Relaxed structures: C2/m NbSb2(20-1) on P-1 HfZrO4(001) [baddeleyite (001)]

4 cells of NbSb2(20-1) on 4 of HfZrO4(001), with [010] along [110]; the film is strained by +0.5% and −1.0% in the plane and +0.4% along its normal. The learned potential PET-MAD placed the film on the substrate, for up to three pairs of terminations. DFT then relaxed up to 6 Å on each side of the interface, with the rest of the substrate held and the rest of the film rigid, and the same atoms of each slab alone.

The strained slab of C2/m NbSb2(20-1) alone (24 Nb and 48 Sb atoms), relaxed in r2SCAN+rVV10:
72
Lattice="5.1307 5.1936 0 -10.2115 10.3871 0 0 0 26.88" pbc="T T F"
Sb -1.212 1.947 6.882
Sb 1.353 4.543 6.882
Sb -5.035 8.438 6.882
Sb -2.47 11.035 6.882
Sb -4.103 4.86 6.984
Sb -1.538 7.457 6.984
Sb -7.926 11.352 6.984
Sb -5.361 13.949 6.984
Nb -1.347 4.674 7.835
Nb 1.218 7.271 7.835
Nb -7.736 8.569 7.835
Nb -5.171 11.166 7.835
Nb 0.665 2.638 8.969
Nb 3.23 5.235 8.969
Nb -5.724 6.534 8.969
Nb -3.158 9.13 8.969
Sb -2.957 6.333 9.472
Sb -0.391 8.93 9.472
Sb -9.345 10.228 9.472
Sb -6.78 12.825 9.472
Sb -2.065 2.799 9.915
Sb 0.5 5.396 9.915
Sb -5.888 9.291 9.915
Sb -3.323 11.888 9.915
Sb 0.548 2.769 11.909
Sb 3.113 5.366 11.909
Sb -5.841 6.664 11.909
Sb -3.276 9.261 11.909
Sb -2.379 5.714 12.23
Sb 0.186 8.311 12.23
Sb -8.768 9.609 12.23
Sb -6.202 12.206 12.23
Nb -2.191 2.941 12.866
Nb 0.375 5.538 12.866
Nb -6.014 9.433 12.866
Nb -3.448 12.03 12.866
Nb -0.138 0.859 14.026
Nb 2.427 3.456 14.026
Nb -3.961 7.351 14.026
Nb -1.396 9.948 14.026
Sb -3.776 4.576 14.664
Sb -1.211 7.173 14.664
Sb -7.599 11.068 14.664
Sb -5.034 13.665 14.664
Sb -0.315 3.628 14.983
Sb 2.25 6.225 14.983
Sb -6.704 7.523 14.983
Sb -4.138 10.12 14.983
Sb -0.258 0.986 16.959
Sb 2.308 3.583 16.959
Sb -4.081 7.478 16.959
Sb -1.515 10.075 16.959
Sb -3.182 3.933 17.347
Sb -0.616 6.53 17.347
Sb -7.005 10.425 17.347
Sb -4.439 13.021 17.347
Nb -0.427 3.753 17.892
Nb 2.138 6.35 17.892
Nb -6.816 7.648 17.892
Nb -4.251 10.245 17.892
Nb 1.601 1.69 19
Nb 4.166 4.287 19
Nb -4.787 5.585 19
Nb -2.222 8.182 19
Sb -2.021 5.386 19.824
Sb 0.545 7.982 19.824
Sb -8.409 9.281 19.824
Sb -5.844 11.877 19.824
Sb -1.089 1.818 20.066
Sb 1.477 4.414 20.066
Sb -4.912 8.31 20.066
Sb -2.346 10.906 20.066

The interface (32 Hf, 24 Nb, 128 O, 48 Sb and 32 Zr atoms), relaxed in r2SCAN+rVV10:
264
Lattice="5.1307 5.1936 0 -10.2115 10.3871 0 0 0 50.4" pbc="T T F"
O -2.308 3.72 7.565
O 2.811 3.72 7.565
O -7.413 8.914 7.565
O -2.295 8.914 7.565
O -0.012 1.075 7.908
O -5.118 6.268 7.908
O 0 6.268 7.908
O -5.105 11.462 7.908
Zr -3.549 5.01 8.461
Zr 1.569 5.01 8.461
Zr -8.655 10.203 8.461
Zr -3.536 10.203 8.461
Hf -1.179 2.479 8.743
Hf -6.285 7.673 8.743
Hf -1.166 7.673 8.743
Hf -6.272 12.867 8.743
O 0.357 3.677 9.224
O -4.749 8.871 9.224
O 0.37 8.871 9.224
O -4.736 14.064 9.224
O -2.744 6.55 9.631
O 2.374 6.55 9.631
O -7.85 11.743 9.631
O -2.732 11.743 9.631
O -2.368 3.999 10.135
O 2.75 3.999 10.135
O -7.474 9.192 10.135
O -2.356 9.192 10.135
O -0.429 1.725 10.672
O -5.535 6.919 10.672
O -0.416 6.919 10.672
O -5.522 12.112 10.672
Hf 1.266 2.856 11.047
Hf -3.84 8.049 11.047
Hf 1.278 8.049 11.047
Hf -3.827 13.243 11.047
Zr -1.599 5.453 11.428
Zr 3.519 5.453 11.428
Zr -6.705 10.647 11.428
Zr -1.586 10.647 11.428
O 0.067 4.308 11.792
O -5.039 9.502 11.792
O 0.08 9.502 11.792
O -5.026 14.695 11.792
O -3.188 6.553 12.388
O 1.931 6.553 12.388
O -8.293 11.747 12.388
O -3.175 11.747 12.388
O -2.725 3.861 12.697
O 2.393 3.861 12.697
O -7.831 9.055 12.697
O -2.712 9.055 12.697
O -0.889 6.088 13.383
O 4.229 6.088 13.383
O -5.995 11.281 13.383
O -0.877 11.281 13.383
Zr -4.28 4.999 13.659
Zr 0.838 4.999 13.659
Zr -9.386 10.193 13.659
Zr -4.268 10.193 13.659
Hf -2.07 2.41 14.086
Hf -7.176 7.604 14.086
Hf -2.058 7.604 14.086
Hf -7.164 12.797 14.086
O -0.343 3.48 14.364
O -5.449 8.674 14.364
O -0.33 8.674 14.364
O -5.436 13.867 14.364
O -3.622 6.489 15.067
O 1.496 6.489 15.067
O -8.728 11.683 15.067
O -3.61 11.683 15.067
O -3.139 3.943 15.283
O 1.979 3.943 15.283
O -8.245 9.136 15.283
O -3.127 9.136 15.283
O -1.313 1.758 15.987
O -6.419 6.952 15.987
O -1.3 6.952 15.987
O -6.406 12.145 15.987
Hf 0.415 2.828 16.264
Hf -4.691 8.021 16.264
Hf 0.427 8.021 16.264
Hf -4.679 13.215 16.264
Zr -2.482 5.433 16.692
Zr 2.637 5.433 16.692
Zr -7.587 10.626 16.692
Zr -2.469 10.626 16.692
O -0.754 4.344 16.967
O -5.86 9.538 16.967
O -0.742 9.538 16.967
O -5.847 14.731 16.967
O 1.045 1.368 17.679
O -4.061 6.561 17.679
O 1.057 6.561 17.679
O -4.049 11.755 17.679
O -3.563 3.859 17.895
O 1.555 3.859 17.895
O -8.669 9.053 17.895
O -3.55 9.053 17.895
O -1.752 6.077 18.607
O 3.367 6.077 18.607
O -6.857 11.27 18.607
O -1.739 11.27 18.607
Zr -0.024 4.988 18.883
Zr -5.13 10.182 18.883
Zr -0.012 10.182 18.883
Zr -5.117 15.375 18.883
Hf 2.185 2.399 19.31
Hf -2.92 7.593 19.31
Hf 2.198 7.593 19.31
Hf -2.908 12.786 19.31
O -1.205 3.469 19.587
O -6.311 8.663 19.587
O -1.193 8.663 19.587
O -6.299 13.856 19.587
O 0.621 1.284 20.291
O -4.485 6.478 20.291
O 0.633 6.478 20.291
O -4.473 11.672 20.291
O 1.117 3.932 20.507
O -3.989 9.125 20.507
O 1.129 9.125 20.507
O -3.977 14.319 20.507
O -2.163 6.941 21.211
O 2.955 6.941 21.211
O -7.269 12.134 21.211
O -2.15 12.134 21.211
Hf -0.448 2.817 21.488
Hf -5.554 8.01 21.488
Hf -0.435 8.01 21.488
Hf -5.541 13.204 21.488
Zr -3.344 5.421 21.916
Zr 1.774 5.422 21.916
Zr -8.45 10.615 21.916
Zr -3.332 10.615 21.916
O -1.617 4.333 22.191
O 3.502 4.333 22.191
O -6.722 9.526 22.191
O -1.604 9.526 22.191
O 0.2 1.365 22.893
O -4.915 6.55 22.888
O 0.185 6.54 22.896
O -4.898 11.753 22.898
O 0.7 3.857 23.147
O -4.414 9.049 23.155
O 0.687 9.039 23.15
O -4.404 14.256 23.166
O -2.63 6.019 23.838
O 2.493 6.045 23.826
O -2.604 11.247 23.835
O -7.687 11.272 23.789
Zr -0.898 4.955 24.111
Zr 4.215 4.961 24.144
Zr -5.976 10.194 24.114
Zr -0.915 10.12 24.153
Hf 1.364 2.376 24.517
Hf -3.789 7.547 24.522
Hf 1.285 7.548 24.508
Hf -3.761 12.781 24.537
O -2.073 3.404 24.736
O 3.131 3.403 24.798
O -2 8.514 24.763
O -7.17 8.708 24.815
O -0.166 1.228 25.484
O -5.306 6.412 25.466
O -0.213 6.408 25.5
O -5.258 11.631 25.52
O 0.25 3.881 25.814
O -4.816 9.095 25.842
O 0.257 9.008 25.857
O -4.771 14.288 25.922
O -7.956 12.009 26.335
O -2.891 12.116 26.346
O -3.007 6.834 26.449
O 2.125 6.806 26.374
Hf -1.426 2.805 26.642
Hf -6.452 8.08 26.723
Hf -1.302 7.838 26.775
Hf -6.332 13.106 26.829
Zr 1.067 5.312 27.113
Zr -4.21 5.391 27.109
Zr -3.945 10.596 27.089
Zr -9.172 10.671 27.112
O -2.282 9.52 27.203
O 2.798 4.267 27.338
O -2.564 4.181 27.413
O -7.456 9.537 27.617
O -0.146 1.942 27.988
O -5.741 6.662 28.017
O -0.462 6.224 28.154
O -4.945 12.116 28.176
Sb -0.624 8.619 29.732
Sb -4.338 9.288 29.747
Sb -3.308 5.892 29.836
Sb -7.312 12.347 29.758
Sb -4.654 14.942 29.808
Sb -0.336 2.863 29.928
Sb 2.3 5.651 29.898
Sb -1.62 11.947 29.904
Nb -0.492 5.795 30.345
Nb -4.511 12.107 30.344
Nb -7.036 9.576 30.58
Nb 2.029 8.34 30.712
Nb 1.138 1.295 31.835
Nb 3.72 3.867 31.795
Nb -2.625 7.822 31.752
Nb -0.1 10.443 31.828
Sb 0.983 4.152 32.328
Sb -2.924 10.58 32.31
Sb 3.534 6.657 32.438
Sb -5.399 8.035 32.381
Sb -2.453 5.058 32.745
Sb 0.097 7.635 32.718
Sb -6.3 11.49 32.688
Sb -3.741 14.069 32.712
Sb -2.529 7.653 34.745
Sb 0.036 10.25 34.745
Sb -8.918 11.548 34.745
Sb -6.352 14.145 34.745
Sb 0.398 4.708 35.066
Sb 2.963 7.305 35.066
Sb -5.991 8.603 35.066
Sb -3.425 11.2 35.066
Nb -2.356 4.884 35.702
Nb 0.209 7.481 35.702
Nb -6.179 11.376 35.702
Nb -3.614 13.973 35.702
Nb 1.98 3.071 36.862
Nb 4.545 5.668 36.862
Nb -4.409 6.966 36.862
Nb -1.843 9.563 36.862
Sb -0.771 3.249 37.5
Sb 1.795 5.846 37.5
Sb -4.594 9.741 37.5
Sb -2.028 12.338 37.5
Sb -1.666 6.794 37.819
Sb 0.899 9.391 37.819
Sb -8.055 10.689 37.819
Sb -5.489 13.286 37.819
Sb 2.099 2.944 39.795
Sb 4.665 5.54 39.795
Sb -4.289 6.839 39.795
Sb -1.724 9.435 39.795
Sb -1.365 3.892 40.183
Sb 1.2 6.489 40.183
Sb -5.188 10.384 40.183
Sb -2.623 12.981 40.183
Nb -1.554 6.669 40.728
Nb 1.011 9.265 40.728
Nb -7.942 10.564 40.728
Nb -5.377 13.161 40.728
Nb 0.241 2.24 41.836
Nb 2.806 4.836 41.836
Nb -3.583 8.732 41.836
Nb -1.017 11.328 41.836
Sb 0.039 5.036 42.66
Sb 2.604 7.633 42.66
Sb -6.349 8.931 42.66
Sb -3.784 11.528 42.66
Sb -3.458 6.008 42.901
Sb -0.893 8.604 42.901
Sb -7.281 12.499 42.901
Sb -4.716 15.096 42.901
